Relaxed surfaces of TiInS2 (P63/mmc)

Miller indices refer to the conventional cell with roughly a = 3.5 Å, c = 15.2 Å. A slab's termination, or an adsorbate's site, needn't be the most stable one. Unless it was free, the lattice is the bulk crystal's, which may come from another functional.

A (0001) slab (2 In, 4 S and 2 Ti atoms), relaxed in r2SCAN with the first 3 atoms held:
8
Lattice="3.3967 0 0 -1.6983 2.9416 0 0 0 28.6" pbc="T T F"
Ti 0 0 11.503
S 0 1.961 12.944
In 1.698 0.981 15.656
In 0 1.961 7.556
S 1.698 0.981 10.032
S 0 1.961 18.304
Ti 0 0 19.775
S 1.698 0.981 21.162

A (0001) slab (4 In, 8 S and 4 Ti atoms), relaxed in r2SCAN with the first 6 atoms held:
16
Lattice="3.3967 0 0 0 5.8832 0 0 0 31.3113" pbc="T T F"
S 0 1.961 12.944
S 1.698 4.903 12.944
In 1.698 0.981 15.656
In 0 3.922 15.656
S 0 1.961 18.367
S 1.698 4.903 18.367
In 1.698 5.057 8.019
S 1.698 0.992 10.044
S 0 3.923 10.026
Ti 1.698 2.946 11.525
Ti 0 5.875 11.5
Ti 0 0.004 19.787
Ti 1.698 2.934 19.811
S 1.698 0.981 21.285
S 0 3.934 21.268
In 0 2.116 23.292
